Relaxed surfaces of Hg3Pd3Ga3Ir8Al6Cd (Pmm2)

Miller indices refer to the conventional cell with roughly a = 3.0 Å, b = 3.0 Å, c = 40.4 Å. A slab's termination, or an adsorbate's site, needn't be the most stable one. Unless it was free, the lattice is the bulk crystal's, which may come from another functional.

A (001) slab (6 Al, 1 Cd, 3 Ga, 3 Hg, 8 Ir and 3 Pd atoms), relaxed in r2SCAN with the first 19 atoms held:
24
Lattice="2.987 0 0 0 2.9883 0 0 0 52.3404" pbc="T T F"
Pd 1.494 1.494 12.025
Ga 0 0 13.495
Ir 1.494 1.494 15.103
Al 0 0 16.586
Ir 1.494 1.494 18.119
Al 0 0 19.606
Ir 1.494 1.494 21.119
Al 0 0 22.613
Ir 1.494 1.494 24.117
Ga 0 0 25.645
Ir 1.494 1.494 27.173
Al 0 0 28.678
Ir 1.494 1.494 30.171
Al 0 0 31.686
Ir 1.494 1.494 33.17
Al 0 0 34.707
Ir 1.494 1.494 36.186
Ga 0 0 37.803
Pd 1.494 1.494 39.284
Hg 0 1.494 7.027
Hg 0 0 9.863
Cd 0 0 41.303
Pd 1.494 1.494 43.182
Hg 0 0 45.158

A (111) slab (30 Al, 5 Cd, 15 Ga, 15 Hg, 40 Ir and 15 Pd atoms), relaxed in r2SCAN with the first 43 atoms held:
120
Lattice="4.2252 0 0 -2.1117 40.7604 0 0 0 24.6462" pbc="T T F"
Al 2.112 24.335 10.429
Ir -0.001 25.817 10.506
Al 2.112 27.352 10.586
Ir -0.001 28.829 10.662
Ga 2.112 30.444 10.746
Pd -0.001 31.922 10.823
Cd 2.112 33.941 10.928
Pd -0.001 35.818 11.025
Hg 2.112 37.781 11.127
Hg -0.002 2.465 11.409
Pd 2.111 4.591 11.52
Ga -0.002 6.059 11.596
Ir 2.111 7.665 11.679
Al -0.002 9.146 11.756
Ir 2.111 10.677 11.836
Al -0.002 12.162 11.913
Ir 2.111 13.673 11.991
Al -0.002 15.165 12.069
Ir 2.111 16.667 12.147
Ga -0.002 18.193 12.226
Ir 2.111 19.719 12.305
Hg 1.055 40.468 12.324
Al -0.002 21.222 12.383
Ir 2.111 22.713 12.46
Al -0.002 24.226 12.539
Ir 2.111 25.708 12.616
Al -0.002 27.242 12.695
Ir 2.111 28.72 12.772
Ga -0.002 30.334 12.856
Pd 2.111 31.813 12.933
Cd -0.002 33.832 13.037
Pd 2.111 35.709 13.135
Hg -0.002 37.672 13.237
Hg 2.11 2.355 13.519
Pd -0.003 4.482 13.63
Ga 2.11 5.95 13.706
Ir -0.003 7.556 13.789
Al 2.11 9.036 13.866
Ir -0.003 10.568 13.945
Al 2.11 12.052 14.022
Ir -0.003 13.563 14.101
Al 2.11 15.055 14.178
Ir -0.003 16.557 14.256
Hg -0.037 3.768 6.41
Ga -0.014 6.964 6.858
Pd 2.083 5.407 7.087
Al -0.009 9.614 7.414
Ir 2.103 8.149 7.505
Al -0.006 12.5 7.583
Ga -0.003 18.47 7.638
Ir 2.105 11.019 7.725
Al -0.004 15.488 7.749
Ir 2.108 13.975 7.867
Ir 2.109 16.972 8.011
Al -0.002 21.44 8.068
Ir 2.111 19.93 8.165
Al -0.002 24.465 8.199
Hg 0.008 37.273 8.242
Ir 2.111 22.953 8.34
Ga -0.001 30.319 8.313
Al -0.002 27.44 8.353
Ir 2.111 25.947 8.498
Hg 4.014 0.928 8.738
Ir 2.111 28.93 8.652
Pd 2.111 31.878 8.75
Cd 0.001 33.859 8.704
Hg 2.03 3.061 8.847
Pd 2.113 35.758 9.031
Pd -0.024 4.953 9.345
Ga 2.098 6.407 9.378
Ir -0.009 7.865 9.621
Al 2.106 9.358 9.644
Hg -0.297 39.841 9.734
Ir -0.005 10.843 9.783
Al 2.109 12.346 9.787
Ir -0.003 13.817 9.931
Al 2.11 15.333 9.925
Ir -0.003 16.797 10.096
Ga 2.11 18.332 10.077
Ir -0.002 19.842 10.247
Al 2.111 21.333 10.237
Ir -0.002 22.831 10.394
Ga 2.11 18.075 14.378
Ir -0.002 19.605 14.362
Al 2.111 21.082 14.528
Ir -0.002 22.592 14.526
Al 2.111 24.08 14.67
Ir -0.002 25.573 14.672
Al 2.111 27.075 14.805
Ir -0.002 28.56 14.818
Hg -1.859 39.879 14.945
Ga 2.112 30.068 14.985
Pd 0 31.549 15.056
Cd 2.114 33.463 15.13
Pd 0 35.366 15.3
Hg 2.105 37.145 15.716
Ir 2.118 7.59 15.831
Pd 2.139 4.801 15.883
Ir 2.113 10.493 15.958
Hg 2.265 0.877 16.131
Al 0.003 9.038 16.139
Ir 2.111 13.474 16.116
Hg 0.058 3.016 16.214
Ga 0.011 6.274 16.27
Al -0.001 11.961 16.263
Ir 2.11 16.484 16.292
Al -0.002 14.974 16.403
Ir 2.11 19.459 16.442
Ir 2.111 22.473 16.587
Al -0.002 20.946 16.701
Ir 2.111 25.462 16.727
Ga -0.002 17.952 16.814
Al -0.002 23.968 16.868
Ir 2.111 28.406 16.898
Al -0.002 26.919 17.019
Pd 2.111 31.288 17.144
Ga -0.002 29.718 17.431
Pd 2.111 34.834 17.372
Cd -0.001 33.062 17.524
Hg -0.002 36.328 18.208

A (001) slab (6 Al, 1 Cd, 3 Ga, 3 Hg, 8 Ir and 3 Pd atoms), relaxed in r2SCAN with the first 19 atoms held:
24
Lattice="2.987 0 0 0 2.9883 0 0 0 52.3798" pbc="T T F"
Ir 1.494 1.494 12.397
Al 0 0 13.88
Ir 1.494 1.494 15.414
Al 0 0 16.9
Ir 1.494 1.494 18.413
Al 0 0 19.907
Ir 1.494 1.494 21.411
Ga 0 0 22.939
Ir 1.494 1.494 24.467
Al 0 0 25.972
Ir 1.494 1.494 27.465
Al 0 0 28.98
Ir 1.494 1.494 30.464
Al 0 0 32.001
Ir 1.494 1.494 33.48
Ga 0 0 35.097
Pd 1.494 1.494 36.578
Cd 0 0 38.599
Pd 1.494 1.494 40.479
Hg 0 0 7.073
Pd 1.494 1.494 9.274
Ga 0 0 10.771
Hg 0 0 42.457
Hg 0 1.494 45.343

A (112) slab (30 Al, 5 Cd, 15 Ga, 15 Hg, 40 Ir and 15 Pd atoms), relaxed in r2SCAN with the first 50 atoms held:
120
Lattice="4.2252 0 0 0.0018 40.9243 0 0 0 26.425" pbc="T T F"
Ir 4.224 19.64 11.075
Al 2.112 21.137 11.23
Hg 4.223 2.237 11.393
Ir 4.224 22.622 11.385
Al 2.112 24.128 11.541
Pd 2.111 4.355 11.612
Ir 4.224 25.605 11.694
Ga 4.223 5.817 11.764
Ir 2.111 7.416 11.93
Al 2.112 27.133 11.853
Ir 4.224 28.605 12.006
Al 4.223 8.891 12.083
Ir 2.111 10.416 12.242
Ga 2.112 30.213 12.173
Hg 3.168 40.36 12.164
Pd 4.224 31.685 12.325
Al 4.223 11.895 12.395
Cd 2.112 33.696 12.534
Ir 2.111 13.4 12.551
Al 4.223 14.886 12.706
Pd 4.224 35.566 12.728
Ir 2.111 16.382 12.861
Hg 2.112 37.521 12.931
Ga 4.223 17.902 13.019
Ir 2.111 19.422 13.176
Al 4.223 20.919 13.332
Hg 2.11 2.019 13.494
Ir 2.111 22.403 13.486
Al 4.223 23.91 13.642
Pd 4.222 4.136 13.714
Ir 2.111 25.387 13.796
Ga 2.11 5.599 13.866
Ir 4.222 7.198 14.032
Al 4.223 26.915 13.954
Ir 2.111 28.386 14.107
Al 2.11 8.673 14.185
Ir 4.222 10.198 14.343
Ga 4.223 29.995 14.274
Hg 1.055 40.142 14.265
Pd 2.111 31.467 14.427
Al 2.11 11.677 14.496
Cd 4.223 33.478 14.635
Ir 4.222 13.182 14.653
Al 2.11 14.668 14.807
Pd 2.111 35.347 14.829
Ir 4.222 16.164 14.962
Hg 4.223 37.303 15.032
Ga 2.11 17.684 15.12
Ir 4.222 19.203 15.278
Al 2.11 20.701 15.433
Hg 0.011 3.715 6.547
Ga 0.003 6.908 7.121
Pd 2.118 5.327 7.284
Ir 2.115 8.073 7.8
Al 0.001 9.55 7.771
Al 4.225 12.434 8.088
Ir 2.113 10.943 8.154
Ir 2.112 13.897 8.445
Al 4.224 15.418 8.403
Ga 4.224 18.408 8.445
Ir 2.112 16.887 8.74
Hg 2.142 2.814 8.921
Hg 0.072 0.535 8.964
Ir 2.111 19.847 9.047
Al 4.224 21.358 9.016
Al 4.224 24.377 9.313
Ir 2.112 22.849 9.379
Pd 0.007 4.777 9.468
Hg 2.085 39.323 9.53
Ga 2.117 6.242 9.592
Al 4.224 27.341 9.626
Ir 2.111 25.842 9.695
Ga 4.224 30.228 9.737
Ir 0.001 7.701 9.889
Al 2.113 9.196 9.987
Ir 2.111 28.818 10.005
Hg 4.218 37.256 10.079
Ir 4.225 10.676 10.199
Al 2.112 12.177 10.279
Pd 2.11 31.763 10.26
Cd 4.22 33.776 10.312
Ir 4.224 13.642 10.499
Al 2.111 15.156 10.568
Ir 4.224 16.611 10.815
Pd 2.107 35.653 10.761
Ga 2.112 18.144 10.871
Ir 4.223 22.187 15.542
Al 2.11 23.667 15.766
Ir 4.223 25.153 15.844
Pd 2.092 4.236 15.916
Hg 4.201 2.309 15.995
Ir 2.11 7.071 16.062
Al 2.11 26.646 16.055
Ir 4.223 28.126 16.14
Ir 2.109 9.997 16.346
Ga 4.218 5.74 16.411
Al 4.223 8.528 16.441
Ga 2.109 29.626 16.387
Pd 4.222 31.101 16.528
Hg 2.978 39.847 16.644
Al 4.222 11.458 16.726
Ir 2.11 12.981 16.66
Cd 2.11 33.044 16.698
Pd 0.001 35.008 16.941
Al 4.222 14.472 17.022
Ir 2.11 15.995 16.975
Ir 2.11 18.959 17.281
Hg 2.111 36.875 17.347
Ga 4.223 17.433 17.57
Al 4.223 20.436 17.637
Ir 2.11 21.959 17.587
Ir 2.11 24.941 17.892
Al 4.223 23.437 17.957
Ir 2.111 27.873 18.213
Al 4.223 26.381 18.258
Pd 2.109 30.759 18.589
Ga 4.222 29.172 18.799
Pd 2.106 34.455 18.919
Cd 4.22 32.608 18.973
Hg 4.217 35.897 19.843

A (110) slab (30 Al, 5 Cd, 15 Ga, 15 Hg, 40 Ir and 15 Pd atoms), relaxed in r2SCAN with the first 48 atoms held:
120
Lattice="4.2252 0 0 0 40.7056 0 0 0 23.8866" pbc="T T F"
Hg 4.223 2.687 10.359
Pd 2.111 4.817 10.359
Ga 4.223 6.287 10.359
Ir 2.111 7.895 10.359
Al 4.223 9.377 10.359
Ir 2.111 10.911 10.359
Al 4.223 12.397 10.359
Ir 2.111 13.91 10.359
Al 4.223 15.404 10.359
Ir 2.111 16.909 10.359
Ga 4.223 18.437 10.359
Ir 2.111 19.964 10.359
Al 4.223 21.47 10.359
Ir 2.111 22.962 10.359
Al 4.223 24.477 10.359
Ir 2.111 25.962 10.359
Al 4.223 27.498 10.359
Ir 2.111 28.978 10.359
Ga 4.223 30.594 10.359
Pd 2.111 32.075 10.359
Cd 4.223 34.097 10.359
Pd 2.111 35.976 10.359
Hg 4.223 37.942 10.359
Hg 3.167 40.687 11.415
Hg 2.11 2.687 12.471
Pd 4.222 4.817 12.471
Ga 2.11 6.287 12.471
Ir 4.222 7.895 12.471
Al 2.11 9.377 12.471
Ir 4.222 10.911 12.471
Al 2.11 12.397 12.471
Ir 4.222 13.91 12.471
Al 2.11 15.404 12.471
Ir 4.222 16.909 12.471
Ga 2.11 18.437 12.471
Ir 4.222 19.964 12.471
Al 2.11 21.47 12.471
Ir 4.222 22.962 12.471
Al 2.11 24.477 12.471
Ir 4.222 25.962 12.471
Al 2.11 27.498 12.471
Ir 4.222 28.978 12.471
Ga 2.11 30.594 12.471
Pd 4.222 32.075 12.471
Cd 2.11 34.097 12.471
Pd 4.222 35.976 12.471
Hg 2.11 37.942 12.471
Hg 1.053 40.687 13.528
Hg 3.945 1.242 7.715
Hg 2.034 3.441 7.719
Hg 2.114 37.405 7.672
Ga 2.098 6.73 7.829
Ga 2.111 18.447 7.898
Ga 2.111 30.343 7.941
Pd 4.195 5.224 8.148
Al 2.107 9.493 8.09
Al 2.11 12.424 8.116
Al 2.11 15.445 8.133
Al 2.111 21.447 8.134
Al 2.111 24.483 8.117
Al 2.11 27.464 8.121
Cd 2.11 33.91 8.153
Ir 4.218 8.026 8.322
Ir 4.221 10.938 8.345
Ir 4.223 13.928 8.341
Ir 4.223 16.955 8.34
Ir 4.223 19.938 8.34
Ir 4.223 22.97 8.341
Ir 4.223 25.98 8.346
Ir 4.222 28.966 8.345
Pd 4.224 31.918 8.293
Pd 4.218 35.826 8.371
Hg 1.7 40.124 8.871
Ir 2.113 7.955 14.527
Ir 2.111 10.949 14.53
Ir 2.111 13.933 14.538
Ir 2.11 16.919 14.529
Ir 2.111 19.97 14.531
Ir 2.11 22.96 14.541
Ir 2.11 25.941 14.531
Ir 2.111 28.931 14.519
Pd 2.115 4.99 14.633
Al 4.224 9.453 14.589
Al 4.224 12.449 14.606
Al 4.223 15.445 14.624
Ga 4.223 18.449 14.628
Al 4.223 21.455 14.627
Al 4.223 24.456 14.61
Al 4.223 27.452 14.587
Ga 4.224 30.458 14.603
Pd 2.112 31.942 14.606
Cd 0.002 33.921 14.561
Pd 2.119 35.926 14.563
Ga 0.001 6.479 14.673
Hg 0.012 2.951 14.838
Hg 4.224 37.986 14.79
Hg 2.995 0.357 15.931
Pd 0.007 35.696 16.531
Ir 0.004 8.099 16.646
Ir 4.225 10.99 16.592
Ir 4.224 13.966 16.605
Ir 4.223 16.977 16.619
Ir 4.224 19.937 16.62
Ir 4.223 22.959 16.607
Ir 4.222 25.955 16.591
Ir 4.223 28.908 16.602
Pd 4.225 31.837 16.656
Pd 0.013 5.288 16.843
Al 2.114 9.559 16.834
Al 2.112 12.47 16.808
Al 2.111 15.478 16.801
Al 2.111 21.437 16.797
Al 2.11 24.469 16.81
Al 2.11 27.427 16.805
Cd 2.114 33.813 16.786
Ga 2.11 30.27 17.032
Ga 2.111 18.455 17.077
Hg 2.124 3.473 17.204
Ga 2.118 6.839 17.18
Hg 2.12 37.339 17.175

A (113) slab (30 Al, 5 Cd, 15 Ga, 15 Hg, 40 Ir and 15 Pd atoms), relaxed in r2SCAN with the first 62 atoms held:
120
Lattice="4.2252 0 0 -2.1099 41.196 0 0 0 28.1534" pbc="T T F"
Ir -0.001 16.382 11.465
Ga 0 30.23 11.483
Pd 2.111 4.109 11.692
Ga 2.112 17.892 11.7
Pd 2.113 31.693 11.711
Ga -0.002 5.562 11.919
Ir -0.001 19.402 11.935
Cd 0 33.691 12.022
Hg 1.057 40.365 11.992
Ir 2.111 7.151 12.166
Al 2.112 20.889 12.167
Pd 2.113 35.548 12.311
Al -0.002 8.616 12.394
Ir -0.001 22.364 12.397
Ir 2.111 10.131 12.63
Al 2.112 23.861 12.63
Hg 0 37.49 12.614
Al -0.002 11.6 12.859
Ir -0.001 25.327 12.858
Ir 2.111 13.095 13.091
Al 2.112 26.846 13.094
Al -0.002 14.571 13.321
Ir -0.001 28.308 13.322
Hg 2.11 1.68 13.452
Ir 2.111 16.057 13.553
Ga 2.112 29.905 13.571
Pd -0.003 3.784 13.78
Ga -0.002 17.567 13.788
Pd -0.001 31.368 13.799
Ga 2.11 5.237 14.006
Ir 2.111 19.077 14.023
Cd 2.112 33.366 14.11
Hg -1.057 40.04 14.08
Ir -0.003 6.826 14.253
Al -0.002 20.564 14.254
Pd -0.001 35.223 14.399
Al 2.11 8.291 14.482
Ir 2.111 22.039 14.484
Ir -0.003 9.806 14.717
Al -0.002 23.536 14.717
Hg 2.112 37.165 14.701
Al 2.11 11.275 14.946
Ir 2.111 25.002 14.945
Ir -0.003 12.77 15.179
Al -0.002 26.521 15.182
Al 2.11 14.246 15.409
Ir 2.111 27.983 15.409
Hg -0.004 1.355 15.54
Ir -0.003 15.732 15.64
Ga -0.002 29.58 15.658
Pd 2.109 3.459 15.867
Ga 2.11 17.242 15.875
Pd 2.111 31.043 15.886
Ga -0.004 4.912 16.094
Ir -0.003 18.752 16.11
Cd -0.002 33.041 16.197
Hg 1.055 39.715 16.167
Ir 2.109 6.501 16.341
Al 2.11 20.239 16.342
Pd 2.111 34.898 16.486
Al -0.004 7.966 16.569
Ir -0.003 21.714 16.572
Hg 0.006 3.933 6.2
Hg 4.125 1.058 7.166
Pd 2.107 5.359 7.349
Ga -0.005 6.886 7.328
Ir 2.109 8.05 8.071
Al -0.002 9.513 8.111
Ir 2.111 10.879 8.575
Al -0.002 12.367 8.578
Hg 2.136 2.882 8.729
Ir 2.111 13.803 9.011
Al -0.002 15.318 9.03
Ga -0.001 18.308 9.266
Ir 2.112 16.777 9.464
Pd 0.011 4.667 9.567
Hg 1.549 0.02 9.666
Ga 2.117 6.115 9.733
Ir 2.111 19.705 9.94
Al -0.001 21.228 9.967
Ir 0.001 7.541 10.141
Al 2.113 9.038 10.315
Ir 2.112 22.7 10.407
Al -0.001 24.224 10.41
Ir -0.001 10.495 10.605
Al 2.112 11.994 10.76
Ir 2.112 25.671 10.872
Al -0.002 27.184 10.897
Ir -0.001 13.439 11.051
Hg -0.05 2.153 11.163
Al 2.112 14.944 11.196
Ir 2.111 28.652 11.36
Ir 2.11 9.475 16.707
Al 2.11 23.179 16.832
Ir -0.002 24.659 16.981
Hg 0.008 36.837 16.979
Al -0.003 10.931 17.165
Ir 2.11 12.447 17.172
Al 2.11 26.138 17.265
Ir -0.002 27.612 17.424
Al -0.003 13.915 17.612
Ir 2.11 15.442 17.637
Ga 2.11 29.1 17.749
Pd -0.002 30.562 17.967
Ir 2.11 18.398 18.099
Cd 2.11 32.469 18.244
Ga -0.003 16.85 18.299
Al -0.003 19.852 18.536
Ir 2.11 21.378 18.573
Pd 0.001 34.348 18.629
Al -0.002 22.842 19.018
Ir 2.11 24.344 19.019
Hg 2.116 36.113 19.144
Al -0.002 25.762 19.453
Ir 2.11 27.252 19.48
Pd 2.111 30.099 20.016
Ga -0.002 28.51 20.139
Cd -0.002 31.844 20.558
Pd 2.11 33.631 20.61
Hg -0.002 34.991 21.647

A (111) slab (30 Al, 5 Cd, 15 Ga, 15 Hg, 40 Ir and 15 Pd atoms), relaxed in r2SCAN with the first 45 atoms held:
120
Lattice="4.2252 0 0 -2.1117 40.7604 0 0 0 24.8239" pbc="T T F"
Al -0.002 15.165 10.441
Ir 2.111 16.667 10.519
Ga -0.002 18.193 10.598
Ir 2.111 19.719 10.677
Hg 1.055 40.468 10.696
Al -0.002 21.222 10.755
Ir 2.111 22.713 10.832
Al -0.002 24.226 10.911
Ir 2.111 25.708 10.988
Al -0.002 27.242 11.068
Ir 2.111 28.72 11.144
Ga -0.002 30.334 11.228
Pd 2.111 31.813 11.305
Cd -0.002 33.832 11.409
Pd 2.111 35.709 11.507
Hg -0.002 37.672 11.609
Hg 2.11 2.355 11.891
Pd -0.003 4.482 12.002
Ga 2.11 5.95 12.078
Ir -0.003 7.556 12.161
Al 2.11 9.036 12.238
Ir -0.003 10.568 12.318
Al 2.11 12.052 12.395
Ir -0.003 13.563 12.473
Al 2.11 15.055 12.55
Ir -0.003 16.557 12.628
Ga 2.11 18.083 12.708
Ir -0.003 19.609 12.787
Hg -1.059 40.359 12.806
Al 2.11 21.112 12.865
Ir -0.003 22.603 12.942
Al 2.11 24.116 13.021
Ir -0.003 25.598 13.098
Al 2.11 27.133 13.177
Ir -0.003 28.61 13.254
Ga 2.11 30.225 13.338
Pd -0.003 31.703 13.414
Cd 2.11 33.722 13.519
Pd -0.003 35.599 13.617
Hg 2.11 37.562 13.719
Hg -0.004 2.246 14.001
Pd 2.109 4.372 14.111
Ga -0.004 5.84 14.188
Ir 2.109 7.446 14.271
Al -0.004 8.927 14.348
Hg -0.017 37.69 7.129
Hg 2.09 3.343 7.243
Cd -0.012 34.085 7.293
Ga 2.098 6.717 7.421
Pd 2.095 35.883 7.597
Pd -0.027 5.152 7.677
Al 2.104 9.427 7.896
Ir -0.012 7.956 8.011
Hg 1.429 0.23 8.119
Al 2.107 12.339 8.064
Ga 2.11 18.332 8.146
Ir -0.006 10.848 8.207
Al 2.109 15.331 8.223
Ir -0.005 13.821 8.355
Ir -0.003 16.822 8.505
Al 2.11 21.319 8.531
Ir -0.002 19.8 8.659
Al 2.11 24.339 8.673
Ir -0.003 22.824 8.817
Al 2.11 27.316 8.835
Ga 2.109 30.244 8.826
Ir -0.002 25.824 8.977
Ir -0.003 28.802 9.131
Pd -0.006 31.757 9.175
Cd 2.103 33.749 9.304
Hg 2.113 37.978 9.436
Pd -0.018 35.812 9.499
Hg -0.017 2.671 9.565
Pd 2.097 4.747 9.864
Ga -0.009 6.239 9.899
Ir 2.106 7.714 10.114
Al -0.005 9.215 10.13
Ir 2.108 10.706 10.261
Al -0.004 12.201 10.27
Ir 2.109 13.681 10.41
Ir 2.11 10.466 14.371
Al -0.002 11.961 14.525
Ir 2.11 13.458 14.537
Al -0.003 14.963 14.701
Ir 2.11 16.449 14.684
Ir 2.11 19.5 14.842
Ga -0.002 17.968 14.862
Al -0.002 20.975 15.016
Ir 2.11 22.485 15.006
Ir 2.11 25.464 15.147
Al -0.002 23.971 15.154
Al -0.002 26.957 15.276
Ir 2.11 28.465 15.291
Ga -0.002 29.979 15.434
Hg 0.361 39.612 15.356
Pd 2.11 31.551 15.542
Pd 2.115 35.353 15.6
Cd -0.002 33.467 15.883
Pd 0.024 4.668 16.345
Ir 0.002 7.473 16.311
Ir 0 10.38 16.423
Hg -0.008 36.869 16.434
Hg 0.255 0.647 16.527
Al 2.113 8.932 16.599
Ir -0.002 13.366 16.599
Hg 2.179 2.858 16.672
Ga 2.121 6.154 16.736
Al 2.111 11.852 16.723
Ir -0.003 16.382 16.771
Al 2.111 14.87 16.873
Ir -0.003 19.346 16.925
Ir -0.002 22.367 17.071
Al 2.11 20.842 17.181
Ir -0.002 25.347 17.209
Ga 2.11 17.841 17.299
Al 2.11 23.858 17.358
Ir -0.003 28.249 17.362
Al 2.11 26.784 17.512
Pd -0.002 31.104 17.541
Ga 2.11 29.651 17.811

A (112) slab (30 Al, 5 Cd, 15 Ga, 15 Hg, 40 Ir and 15 Pd atoms), relaxed in r2SCAN with the first 43 atoms held:
120
Lattice="4.2252 0 0 0.0018 40.9243 0 0 0 24.7287" pbc="T T F"
Ir 4.222 10.198 10.458
Pd 2.111 31.467 10.542
Al 2.11 11.677 10.611
Ir 4.222 13.182 10.768
Cd 4.223 33.478 10.75
Al 2.11 14.668 10.922
Pd 2.111 35.347 10.944
Ir 4.222 16.164 11.077
Hg 4.223 37.303 11.147
Ga 2.11 17.684 11.235
Ir 4.222 19.203 11.393
Al 2.11 20.701 11.548
Hg 4.222 1.8 11.71
Ir 4.222 22.185 11.702
Pd 2.109 3.918 11.93
Al 2.11 23.692 11.859
Ir 4.222 25.168 12.012
Ga 4.222 5.381 12.082
Ir 2.109 6.98 12.248
Al 2.11 26.697 12.17
Ir 4.222 28.168 12.323
Al 4.222 8.455 12.401
Ga 2.11 29.776 12.49
Hg 3.167 39.924 12.481
Ir 2.109 9.98 12.559
Pd 4.222 31.249 12.643
Al 4.222 11.459 12.713
Ir 2.109 12.964 12.869
Cd 2.11 33.26 12.852
Al 4.222 14.449 13.023
Pd 4.222 35.129 13.046
Ir 2.109 15.946 13.178
Hg 2.11 37.085 13.249
Ga 4.222 17.466 13.336
Ir 2.109 18.985 13.494
Al 4.222 20.482 13.649
Hg 2.108 1.582 13.811
Ir 2.109 21.967 13.803
Pd 4.221 3.7 14.031
Al 4.222 23.474 13.96
Ir 2.109 24.95 14.113
Ga 2.108 5.163 14.183
Al 4.222 26.479 14.272
Hg 4.2 3.125 6.994
Ir 4.221 19.916 7.321
Al 2.109 21.224 7.324
Ga 4.213 6.398 7.448
Pd 2.089 4.847 7.608
Ir 4.222 22.731 7.635
Al 2.109 24.224 7.561
Ir 4.222 25.661 7.929
Al 2.11 27.136 7.854
Al 4.218 9.078 8.045
Ga 2.11 29.995 7.983
Hg 3.761 0.254 8.062
Ir 2.103 7.612 8.1
Ir 4.223 28.586 8.232
Ir 2.107 10.475 8.444
Al 4.221 11.952 8.373
Pd 4.223 31.53 8.507
Cd 2.11 33.541 8.558
Hg 2.119 37.203 8.595
Al 4.221 14.893 8.714
Ga 4.222 17.837 8.735
Ir 2.109 13.404 8.76
Pd 4.221 35.443 8.964
Ir 2.109 16.383 9.069
Ir 2.109 19.379 9.323
Hg 2.058 2.378 9.384
Al 4.222 20.921 9.472
Ir 2.11 22.441 9.656
Pd 4.207 4.329 9.801
Al 4.222 23.948 9.761
Ga 2.103 5.804 9.902
Ir 2.11 25.404 9.974
Hg 1.46 39.925 10.028
Al 4.222 26.913 10.074
Ir 4.219 7.245 10.201
Al 2.108 8.735 10.291
Ir 2.11 28.382 10.296
Ga 4.223 29.924 10.381
Ir 4.224 6.757 14.273
Ir 2.109 27.921 14.359
Al 2.111 8.261 14.483
Ir 4.223 9.771 14.596
Ga 4.222 29.421 14.606
Al 2.11 11.25 14.82
Pd 2.11 30.886 14.753
Ir 4.222 12.747 14.911
Cd 4.224 32.8 14.917
Hg 0.262 39.24 15.044
Al 2.11 14.235 15.125
Ir 4.222 15.728 15.204
Pd 2.114 34.713 15.18
Ir 4.222 18.768 15.566
Ga 2.11 17.397 15.731
Hg 4.221 36.48 15.667
Ir 4.222 21.764 15.818
Al 2.109 20.268 15.892
Ir 4.222 24.743 16.115
Al 2.109 23.25 16.185
Pd 2.136 3.876 16.278
Ir 2.117 6.679 16.347
Hg 2.272 40.904 16.345
Ir 4.222 27.67 16.438
Al 2.11 26.187 16.492
Hg 0.055 2.088 16.565
Ir 2.113 9.569 16.637
Ga 0.01 5.33 16.701
Al 0.002 8.115 16.714
Pd 4.222 30.534 16.823
Al 4.224 11.006 17.033
Ir 2.111 12.495 16.959
Ga 2.109 28.953 17.037
Pd 4.222 34.108 17.196
Al 4.223 13.927 17.316
Ir 2.11 15.436 17.261
Cd 2.11 32.311 17.262
Ga 4.222 16.916 17.537
Hg 2.109 35.516 18.161
